Relaxed structures: amorphous Al0.9In0.1O1.5 on 4H-SiC

The learned potential PET-MAD made the insulator by melting and quenching. DFT then relaxed each cell, the stacks only partly.

A periodic stack with two interfaces, and hydrogen caps where the channel is cut (Al41C120H24In5O81Si120), relaxed in r2SCAN:
391
Lattice="9.2284 5.328 0 -9.2284 5.328 0 0 0 44.4281" pbc="T T T"
Si -4.633 2.69 0.011
Si -3.084 5.327 0.008
Si -0.006 5.316 0.01
Si -1.552 8.005 0.048
Si -0.014 10.631 0.011
Si -1.592 2.635 0.065
Si 6.112 5.292 0.129
C -3.131 7.133 0.545
C -0.033 1.767 0.588
C 3.003 1.774 0.569
C -1.552 4.422 0.648
C 1.527 4.436 0.588
C -4.623 4.457 0.625
C -0.006 7.111 0.615
C 3.052 7.117 0.561
C 6.105 7.101 0.649
C 1.526 9.773 0.646
C 4.558 4.435 0.657
C -1.546 9.757 0.673
Si 0.002 1.775 2.503
Si 3.059 1.777 2.48
Si -7.691 4.44 2.513
Si -4.615 4.444 2.511
Si -1.539 4.434 2.523
Si 1.54 4.435 2.491
Si 4.597 4.433 2.517
Si -3.092 7.114 2.486
Si 0.005 7.107 2.512
Si 3.072 7.105 2.489
Si 6.139 7.109 2.534
Si -1.534 9.759 2.54
C -1.538 0.888 3.142
C 1.538 0.888 3.142
C -6.152 3.552 3.142
C -3.076 3.552 3.142
C 0 3.552 3.142
C 3.076 3.552 3.142
C 6.152 3.552 3.142
C -4.614 6.216 3.142
C -1.538 6.216 3.142
C 1.538 6.216 3.142
C 4.614 6.216 3.142
C 0 8.88 3.142
Si -1.538 0.888 5.036
Si 1.538 0.888 5.036
Si -6.152 3.552 5.036
Si -3.076 3.552 5.036
Si 0 3.552 5.036
Si 3.076 3.552 5.036
Si 6.152 3.552 5.036
Si -4.614 6.216 5.036
Si -1.538 6.216 5.036
Si 1.538 6.216 5.036
Si 4.614 6.216 5.036
Si 0 8.88 5.036
C -3.076 1.776 5.666
C 0 1.776 5.666
C 3.076 1.776 5.666
C -7.69 4.44 5.666
C -4.614 4.44 5.666
C -1.538 4.44 5.666
C 1.538 4.44 5.666
C 4.614 4.44 5.666
C 7.69 4.44 5.666
C -3.076 7.104 5.666
C 0 7.104 5.666
C 3.076 7.104 5.666
Si -3.076 1.776 7.554
Si 0 1.776 7.554
Si 3.076 1.776 7.554
Si -7.69 4.44 7.554
Si -4.614 4.44 7.554
Si -1.538 4.44 7.554
Si 1.538 4.44 7.554
Si 4.614 4.44 7.554
Si 7.69 4.44 7.554
Si -3.076 7.104 7.554
Si 0 7.104 7.554
Si 3.076 7.104 7.554
C 0 0 8.178
C -4.614 2.664 8.178
C -1.538 2.664 8.178
C 1.538 2.664 8.178
C 4.614 2.664 8.178
C -6.152 5.328 8.178
C -3.076 5.328 8.178
C 0 5.328 8.178
C 3.076 5.328 8.178
C 6.152 5.328 8.178
C -1.538 7.992 8.178
C 1.538 7.992 8.178
Si 0 0 10.071
Si -4.614 2.664 10.071
Si -1.538 2.664 10.071
Si 1.538 2.664 10.071
Si 4.614 2.664 10.071
Si -6.152 5.328 10.071
Si -3.076 5.328 10.071
Si 0 5.328 10.071
Si 3.076 5.328 10.071
Si 6.152 5.328 10.071
Si -1.538 7.992 10.071
Si 1.538 7.992 10.071
C -3.076 1.776 10.702
C 0 1.776 10.702
C 3.076 1.776 10.702
C -7.69 4.44 10.702
C -4.614 4.44 10.702
C -1.538 4.44 10.702
C 1.538 4.44 10.702
C 4.614 4.44 10.702
C 7.69 4.44 10.702
C -3.076 7.104 10.702
C 0 7.104 10.702
C 3.076 7.104 10.702
H -3.076 1.776 11.772
H 0 1.776 11.772
H 3.076 1.776 11.772
H -7.69 4.44 11.772
H -4.614 4.44 11.772
H -1.538 4.44 11.772
H 1.538 4.44 11.772
H 4.614 4.44 11.772
H 7.69 4.44 11.772
H -3.076 7.104 11.772
H 0 7.104 11.772
H 3.076 7.104 11.772
H -3.076 1.776 15.632
H 0 1.776 15.632
H 3.076 1.776 15.632
H -7.69 4.44 15.632
H -4.614 4.44 15.632
H -1.538 4.44 15.632
H 1.538 4.44 15.632
H 4.614 4.44 15.632
H 7.69 4.44 15.632
H -3.076 7.104 15.632
H 0 7.104 15.632
H 3.076 7.104 15.632
C -3.076 1.776 16.702
C 0 1.776 16.702
C 3.076 1.776 16.702
C -7.69 4.44 16.702
C -4.614 4.44 16.702
C -1.538 4.44 16.702
C 1.538 4.44 16.702
C 4.614 4.44 16.702
C 7.69 4.44 16.702
C -3.076 7.104 16.702
C 0 7.104 16.702
C 3.076 7.104 16.702
Si 0 0 17.333
Si -4.614 2.664 17.333
Si -1.538 2.664 17.333
Si 1.538 2.664 17.333
Si 4.614 2.664 17.333
Si -6.152 5.328 17.333
Si -3.076 5.328 17.333
Si 0 5.328 17.333
Si 3.076 5.328 17.333
Si 6.152 5.328 17.333
Si -1.538 7.992 17.333
Si 1.538 7.992 17.333
C 0 0 19.227
C -4.614 2.664 19.227
C -1.538 2.664 19.227
C 1.538 2.664 19.227
C 4.614 2.664 19.227
C -6.152 5.328 19.227
C -3.076 5.328 19.227
C 0 5.328 19.227
C 3.076 5.328 19.227
C 6.152 5.328 19.227
C -1.538 7.992 19.227
C 1.538 7.992 19.227
Si -3.076 1.776 19.85
Si 0 1.776 19.85
Si 3.076 1.776 19.85
Si -7.69 4.44 19.85
Si -4.614 4.44 19.85
Si -1.538 4.44 19.85
Si 1.538 4.44 19.85
Si 4.614 4.44 19.85
Si 7.69 4.44 19.85
Si -3.076 7.104 19.85
Si 0 7.104 19.85
Si 3.076 7.104 19.85
C -3.076 1.776 21.738
C 0 1.776 21.738
C 3.076 1.776 21.738
C -7.69 4.44 21.738
C -4.614 4.44 21.738
C -1.538 4.44 21.738
C 1.538 4.44 21.738
C 4.614 4.44 21.738
C 7.69 4.44 21.738
C -3.076 7.104 21.738
C 0 7.104 21.738
C 3.076 7.104 21.738
Si -1.538 0.888 22.369
Si 1.538 0.888 22.369
Si -6.152 3.552 22.369
Si -3.076 3.552 22.369
Si 0 3.552 22.369
Si 3.076 3.552 22.369
Si 6.152 3.552 22.369
Si -4.614 6.216 22.369
Si -1.538 6.216 22.369
Si 1.538 6.216 22.369
Si 4.614 6.216 22.369
Si 0 8.88 22.369
C -1.538 0.888 24.262
C 1.538 0.888 24.262
C -6.152 3.552 24.262
C -3.076 3.552 24.262
C 0 3.552 24.262
C 3.076 3.552 24.262
C 6.152 3.552 24.262
C -4.614 6.216 24.262
C -1.538 6.216 24.262
C 1.538 6.216 24.262
C 4.614 6.216 24.262
C 0 8.88 24.262
Si -3.077 1.778 24.881
Si 0.008 1.782 24.919
Si 3.084 1.782 24.925
Si -4.619 4.437 24.867
Si -1.534 4.447 24.899
Si 1.55 4.438 24.902
Si 4.624 4.442 24.885
Si -3.072 7.101 24.877
Si 0.005 7.106 24.892
Si 3.077 7.1 24.917
Si -1.533 9.756 24.889
Si 1.538 9.766 24.877
C -7.683 4.444 26.744
C -4.629 4.434 26.732
C -3.054 7.089 26.745
C -3.062 1.79 26.761
C 0.025 1.791 26.847
C 1.589 4.438 26.789
C -1.52 4.468 26.802
C 4.674 4.456 26.776
C 0.032 7.107 26.768
C -1.511 9.733 26.79
C -6.109 7.127 26.875
C 3.095 7.098 26.854
Si -3.11 5.318 27.345
Si 6.225 5.349 27.339
Si -4.596 2.692 27.405
Si -1.534 2.699 27.422
Si -6.162 5.318 27.368
Si 0.058 5.343 27.392
Si 3.142 5.306 27.432
Si -1.51 7.922 27.432
Si -4.516 8.024 27.429
Si 1.539 8.003 27.442
Si 0.019 10.642 27.372
Si 1.569 2.694 27.518
O -1.728 2.732 29.018
O -6.256 5.125 29.022
O -3.425 5.397 28.98
O 0.252 5.356 28.992
O 6.355 5.451 29.049
O 0.031 10.48 29.021
O -4.457 2.85 29.057
O 3.367 5.087 29.09
O -1.577 7.694 29.061
O 1.473 8.119 29.061
O -4.151 8.201 29.058
O 1.631 2.826 29.153
Al -3.018 1.97 29.927
Al -3.005 6.907 29.933
Al 1.566 9.6 30.02
Al 4.978 4.504 30.149
Al -4.823 4.593 30.094
Al 2.255 4.119 30.166
Al 7.952 5.046 30.32
Al 0.042 6.157 30.493
O -1.706 5.93 30.96
O -4.447 6.248 31.037
O 5.159 6.177 31.028
O -1.442 1.324 31.138
O 3.686 3.592 31.144
O 6.576 3.904 31.101
O -6.232 4.131 31.226
O -3.456 3.399 31.27
O 1.348 5.091 31.312
O 0.213 9.95 31.294
O 0.58 7.41 31.559
Al -2.192 4.493 31.808
Al -5.595 7.307 32.011
Al -0.07 2.009 32.096
Al 5.281 7.278 32.346
O 1.747 2.029 32.367
O -0.707 3.671 32.451
Al 0.158 8.746 32.538
Al -2.907 8.92 32.821
In 1.895 6.395 32.932
Al -6.164 3.927 33.032
O 3.7 7.516 33
O -4.264 7.874 33.249
O -5.947 5.762 33.428
O -2.537 4.968 33.503
O -1.335 8.425 33.462
O 1.493 8.805 33.62
O -0.15 1.09 33.664
O -2.849 2.204 33.754
O 6.163 5.016 33.849
Al -0.824 4.691 33.936
Al 1.681 1.173 34.133
O 0.031 6.218 34.088
In -3.983 6.133 34.381
Al 7.457 6.183 34.355
O 2.671 5.255 34.665
O -5.076 3.846 34.947
Al -0.877 7.496 34.958
Al -3.644 2.895 35.218
O 2.278 2.553 35.299
O -0.043 3.982 35.319
In 4.63 5.068 35.288
Al 1.661 4.191 35.621
O -7.633 5.384 35.672
O -2.294 6.63 35.679
O 7.964 5.944 36.03
O 5.46 6.71 36.106
O -0.204 8.518 36.12
O -2.323 3.436 36.234
Al -6.085 4.646 36.197
O -4.997 6.075 36.204
Al 0.077 10.155 36.508
Al 3.437 2.219 36.611
O 4.682 3.479 36.572
Al -0.759 4.006 36.965
Al -2.241 1.781 37.197
O 1.453 4.415 37.383
Al -2.62 6.349 37.41
O -0.58 2.5 37.84
O -6.262 3.979 37.801
O -1.214 5.348 38.039
O 3.143 2.216 38.325
O -3.757 2.755 38.338
O 0.361 10.156 38.299
O -2.237 7.822 38.361
O -3.687 5.438 38.468
O 3.882 5.613 38.538
O 6.809 5.829 38.5
In 5.043 3.505 38.684
O 1.144 6.947 38.654
Al 2.133 5.434 38.753
In 1.218 2.585 38.987
Al -4.805 4.072 39.029
Al 1.601 8.767 39.025
Al 5.241 6.572 39.103
Al -0.651 7.232 39.237
Al 8.36 5.529 39.442
Al -2.324 4.812 39.685
O 2.03 4.202 40.139
O 2.964 8.926 40.204
O 0.129 1.424 40.345
O 0.228 8.469 40.255
O -1.523 6.256 40.43
O -3.802 4.207 40.543
O -1.409 3.569 40.63
O 4.77 4.094 40.613
O 7.593 4.627 40.745
O 5.703 6.748 40.784
Al 6.023 5.097 41.354
Al -3.091 3.007 41.631
Al -0.268 2.628 41.672
Al 3.204 3.914 41.681
Al -0.351 9.115 41.822
Al -6.161 3.636 41.99
Al -1.49 6.166 42.162
O 1.241 2.796 42.646
O 4.141 2.815 42.742
O -4.63 2.85 42.744
O 3.053 5.304 42.723
O 1.56 8.214 42.713
O -1.694 2.529 42.809
O -6.147 5.179 42.773
O -2.88 5.325 42.807
O -0.111 5.36 42.813
O -1.383 7.906 42.753
O -0.041 10.506 42.819
O 6.138 5.19 42.987
Si 1.465 2.679 44.325
Si 4.489 2.7 44.327
Si -6.178 5.331 44.388
Si 3.06 5.333 44.355
Si 1.518 8.028 44.387

A periodic stack with two interfaces, and hydrogen caps where the channel is cut (Al41C120H24In5O81Si120), relaxed in r2SCAN:
391
Lattice="9.2284 5.328 0 -9.2284 5.328 0 0 0 44.5552" pbc="T T T"
Si -4.638 2.686 -0.003
Si -1.521 8.009 0
Si 9.225 5.326 0.065
Si -6.153 5.372 0.113
Si 1.565 8.018 0.065
C -3.098 1.801 0.62
C 0.001 1.788 0.603
C 3.113 1.813 0.644
C 1.543 4.426 0.602
C -4.604 4.454 0.597
C -1.526 4.455 0.582
C 4.608 4.469 0.6
C 7.674 4.457 0.632
C -3.069 7.114 0.566
C 0.015 7.117 0.608
C 3.084 7.088 0.6
C -7.685 4.456 0.701
Si -3.084 1.78 2.511
Si 0.001 1.782 2.502
Si 3.086 1.788 2.519
Si -4.607 4.44 2.506
Si -1.534 4.443 2.483
Si 1.539 4.433 2.494
Si 4.61 4.445 2.498
Si 7.684 4.443 2.517
Si -3.077 7.103 2.483
Si 0 7.104 2.504
Si 3.081 7.095 2.509
Si -7.692 4.441 2.551
C -1.538 0.888 3.142
C 1.538 0.888 3.142
C -6.152 3.552 3.142
C -3.076 3.552 3.142
C 0 3.552 3.142
C 3.076 3.552 3.142
C 6.152 3.552 3.142
C -4.614 6.216 3.142
C -1.538 6.216 3.142
C 1.538 6.216 3.142
C 4.614 6.216 3.142
C 0 8.88 3.142
Si -1.538 0.888 5.036
Si 1.538 0.888 5.036
Si -6.152 3.552 5.036
Si -3.076 3.552 5.036
Si 0 3.552 5.036
Si 3.076 3.552 5.036
Si 6.152 3.552 5.036
Si -4.614 6.216 5.036
Si -1.538 6.216 5.036
Si 1.538 6.216 5.036
Si 4.614 6.216 5.036
Si 0 8.88 5.036
C -3.076 1.776 5.666
C 0 1.776 5.666
C 3.076 1.776 5.666
C -7.69 4.44 5.666
C -4.614 4.44 5.666
C -1.538 4.44 5.666
C 1.538 4.44 5.666
C 4.614 4.44 5.666
C 7.69 4.44 5.666
C -3.076 7.104 5.666
C 0 7.104 5.666
C 3.076 7.104 5.666
Si -3.076 1.776 7.554
Si 0 1.776 7.554
Si 3.076 1.776 7.554
Si -7.69 4.44 7.554
Si -4.614 4.44 7.554
Si -1.538 4.44 7.554
Si 1.538 4.44 7.554
Si 4.614 4.44 7.554
Si 7.69 4.44 7.554
Si -3.076 7.104 7.554
Si 0 7.104 7.554
Si 3.076 7.104 7.554
C 0 0 8.178
C -4.614 2.664 8.178
C -1.538 2.664 8.178
C 1.538 2.664 8.178
C 4.614 2.664 8.178
C -6.152 5.328 8.178
C -3.076 5.328 8.178
C 0 5.328 8.178
C 3.076 5.328 8.178
C 6.152 5.328 8.178
C -1.538 7.992 8.178
C 1.538 7.992 8.178
Si 0 0 10.071
Si -4.614 2.664 10.071
Si -1.538 2.664 10.071
Si 1.538 2.664 10.071
Si 4.614 2.664 10.071
Si -6.152 5.328 10.071
Si -3.076 5.328 10.071
Si 0 5.328 10.071
Si 3.076 5.328 10.071
Si 6.152 5.328 10.071
Si -1.538 7.992 10.071
Si 1.538 7.992 10.071
C -3.076 1.776 10.702
C 0 1.776 10.702
C 3.076 1.776 10.702
C -7.69 4.44 10.702
C -4.614 4.44 10.702
C -1.538 4.44 10.702
C 1.538 4.44 10.702
C 4.614 4.44 10.702
C 7.69 4.44 10.702
C -3.076 7.104 10.702
C 0 7.104 10.702
C 3.076 7.104 10.702
H -3.076 1.776 11.772
H 0 1.776 11.772
H 3.076 1.776 11.772
H -7.69 4.44 11.772
H -4.614 4.44 11.772
H -1.538 4.44 11.772
H 1.538 4.44 11.772
H 4.614 4.44 11.772
H 7.69 4.44 11.772
H -3.076 7.104 11.772
H 0 7.104 11.772
H 3.076 7.104 11.772
H -3.076 1.776 15.632
H 0 1.776 15.632
H 3.076 1.776 15.632
H -7.69 4.44 15.632
H -4.614 4.44 15.632
H -1.538 4.44 15.632
H 1.538 4.44 15.632
H 4.614 4.44 15.632
H 7.69 4.44 15.632
H -3.076 7.104 15.632
H 0 7.104 15.632
H 3.076 7.104 15.632
C -3.076 1.776 16.702
C 0 1.776 16.702
C 3.076 1.776 16.702
C -7.69 4.44 16.702
C -4.614 4.44 16.702
C -1.538 4.44 16.702
C 1.538 4.44 16.702
C 4.614 4.44 16.702
C 7.69 4.44 16.702
C -3.076 7.104 16.702
C 0 7.104 16.702
C 3.076 7.104 16.702
Si 0 0 17.333
Si -4.614 2.664 17.333
Si -1.538 2.664 17.333
Si 1.538 2.664 17.333
Si 4.614 2.664 17.333
Si -6.152 5.328 17.333
Si -3.076 5.328 17.333
Si 0 5.328 17.333
Si 3.076 5.328 17.333
Si 6.152 5.328 17.333
Si -1.538 7.992 17.333
Si 1.538 7.992 17.333
C 0 0 19.227
C -4.614 2.664 19.227
C -1.538 2.664 19.227
C 1.538 2.664 19.227
C 4.614 2.664 19.227
C -6.152 5.328 19.227
C -3.076 5.328 19.227
C 0 5.328 19.227
C 3.076 5.328 19.227
C 6.152 5.328 19.227
C -1.538 7.992 19.227
C 1.538 7.992 19.227
Si -3.076 1.776 19.85
Si 0 1.776 19.85
Si 3.076 1.776 19.85
Si -7.69 4.44 19.85
Si -4.614 4.44 19.85
Si -1.538 4.44 19.85
Si 1.538 4.44 19.85
Si 4.614 4.44 19.85
Si 7.69 4.44 19.85
Si -3.076 7.104 19.85
Si 0 7.104 19.85
Si 3.076 7.104 19.85
C -3.076 1.776 21.738
C 0 1.776 21.738
C 3.076 1.776 21.738
C -7.69 4.44 21.738
C -4.614 4.44 21.738
C -1.538 4.44 21.738
C 1.538 4.44 21.738
C 4.614 4.44 21.738
C 7.69 4.44 21.738
C -3.076 7.104 21.738
C 0 7.104 21.738
C 3.076 7.104 21.738
Si -1.538 0.888 22.369
Si 1.538 0.888 22.369
Si -6.152 3.552 22.369
Si -3.076 3.552 22.369
Si 0 3.552 22.369
Si 3.076 3.552 22.369
Si 6.152 3.552 22.369
Si -4.614 6.216 22.369
Si -1.538 6.216 22.369
Si 1.538 6.216 22.369
Si 4.614 6.216 22.369
Si 0 8.88 22.369
C -1.538 0.888 24.262
C 1.538 0.888 24.262
C -6.152 3.552 24.262
C -3.076 3.552 24.262
C 0 3.552 24.262
C 3.076 3.552 24.262
C 6.152 3.552 24.262
C -4.614 6.216 24.262
C -1.538 6.216 24.262
C 1.538 6.216 24.262
C 4.614 6.216 24.262
C 0 8.88 24.262
Si 4.621 4.438 24.849
Si -3.081 1.779 24.877
Si 0.003 1.785 24.91
Si -4.612 4.436 24.903
Si -1.541 4.438 24.916
Si 1.53 4.432 24.921
Si -6.15 7.102 24.886
Si -3.076 7.088 24.923
Si -0.006 7.096 24.911
Si 3.083 7.102 24.852
Si -1.54 9.764 24.877
Si 1.528 9.762 24.902
C 4.633 4.433 26.707
C 3.095 7.085 26.71
C -1.552 9.754 26.75
C 0.006 1.793 26.823
C -4.633 4.417 26.804
C -1.552 4.423 26.812
C -6.143 7.092 26.765
C -0.016 7.078 26.823
C 6.136 7.106 26.753
C 1.502 9.74 26.849
C 1.53 4.423 26.851
C -3.082 7.061 26.861
Si 4.615 2.684 27.339
Si 3.102 5.316 27.3
Si 6.157 5.333 27.326
Si 1.565 7.9 27.344
Si -1.565 2.654 27.41
Si -6.162 5.317 27.383
Si 9.156 5.351 27.395
Si 4.6 7.972 27.41
Si 1.575 2.64 27.518
Si -3.093 5.251 27.532
Si -0.034 5.299 27.506
Si -1.554 7.989 27.46
O 3.382 5.43 28.912
O -1.752 2.527 29.047
O 4.471 2.896 28.999
O 6.163 5.347 28.993
O -6.26 5.407 29.04
O 1.825 7.752 28.995
O 1.811 2.509 29.132
O -3.14 4.967 29.146
O -0.125 5.276 29.115
O 8.978 5.423 29.057
O 4.553 7.934 29.099
O -1.583 8.073 29.067
Al -5.978 7.036 29.822
Al 4.769 4.5 29.897
In 1.253 9.483 29.907
Al 3.301 6.885 30.009
Al -1.713 1.027 30.059
Al -3.238 3.428 30.202
Al -0.706 5.274 30.741
Al -1.874 8.359 30.752
O 6.112 7.078 31.066
O 6.005 4.096 31.192
O 3.858 5.426 31.181
O -4.996 6.917 31.21
O -0.346 9.051 31.309
O -1.794 4.013 31.354
O -1.924 6.641 31.416
O -4.391 4.244 31.537
O 2.711 7.75 31.457
O -0.658 1.154 31.573
O -7.294 5.064 31.654
Al -3.719 5.901 31.761
O 0.536 5.873 31.835
Al 0.262 10.482 32.229
Al -6.002 3.952 32.255
Al 5.133 5.278 32.502
Al 2.204 6.401 32.724
In -2.041 2.401 32.775
Al -0.622 6.854 32.974
O 4.075 6.568 33.414
O 6.612 5.74 33.527
O -3.628 6.145 33.509
O 1.002 7.511 33.534
O -1.823 8.246 33.539
O 4.65 3.824 33.617
O 0.095 10.113 33.913
O -6.363 4 33.988
Al -3.491 7.807 34.027
O 2.05 5.212 34.174
Al 7.625 4.538 34.313
O -0.87 5.564 34.253
O -3.072 2.977 34.614
Al 1.058 8.821 34.756
Al 3.5 4.4 34.871
Al 4.78 7.096 34.945
Al 0.63 5.83 35.246
In -2.728 5.135 35.26
Al -5.901 4.38 35.641
O 0.206 2.151 35.71
O 4.601 5.486 35.813
O 0.156 7.542 35.782
O -3.174 7.685 35.774
O 3.189 2.926 35.906
O 7.637 4.463 36.042
O -4.731 5.568 36.046
O 3.755 8.003 36.13
O -7.576 4.401 36.226
Al 1.441 3.071 36.481
O 1.193 4.827 36.585
Al -1.416 7.917 36.657
In -1.276 1.284 36.79
Al -4.606 7.313 36.843
O -1.782 5.998 37.01
Al 4.898 5.186 37.572
O -1.661 3.227 37.847
Al 3.329 7.567 37.835
O 6.093 6.45 37.927
Al 0.991 9.705 37.923
O 4.976 3.489 37.975
O 3.303 5.823 38.189
O -0.634 8.413 38.204
O -0.121 0.426 38.282
O 1.684 3.033 38.27
Al -1.389 4.914 38.352
O -4.504 6.475 38.469
O 1.806 8.115 38.474
O -4.71 3.336 38.584
Al 1.806 4.804 38.688
O -6.878 5.439 38.657
O 0.183 5.602 38.866
Al -3.015 2.816 38.97
Al -5.226 4.987 39.104
Al 0.344 7.342 39.191
Al 1.853 1.688 39.41
Al -4.351 7.932 39.604
O -2.509 4.591 39.735
In 8.088 5.897 40.081
O 3.227 2.3 40.407
O -2.788 1.845 40.475
O 2.125 4.79 40.514
O 0.62 1.53 40.653
O 5.012 4.108 40.675
O -3.095 7.179 40.703
O -4.899 4.733 40.836
O 0.572 7.25 40.926
O -1.31 9.41 40.91
O -7.607 4.454 41.147
Al -3.243 5.471 41.14
Al 3.426 3.793 41.562
Al -2.861 8.728 41.727
Al 1.361 5.82 41.773
Al 0.174 8.829 41.887
Al -6.087 3.946 41.988
Al -7.796 6.145 42.091
Al -3.128 1.826 42.209
O -4.677 2.714 42.811
O 2.917 5.231 42.806
O -3.046 5.298 42.846
O 1.707 2.445 42.899
O -1.735 2.576 42.92
O 4.701 2.945 42.859
O 0.134 5.363 42.895
O 6.119 5.479 42.883
O -1.458 8.154 42.916
O -6.271 5.388 43.025
O 1.696 8.114 42.969
O 0.118 10.555 42.978
Si 1.565 2.646 44.521
Si -1.546 2.677 44.524
Si 4.636 2.71 44.498
Si -3.052 5.336 44.456
Si 0.019 5.328 44.502
Si 3.055 5.307 44.496
Si 6.144 5.358 44.545
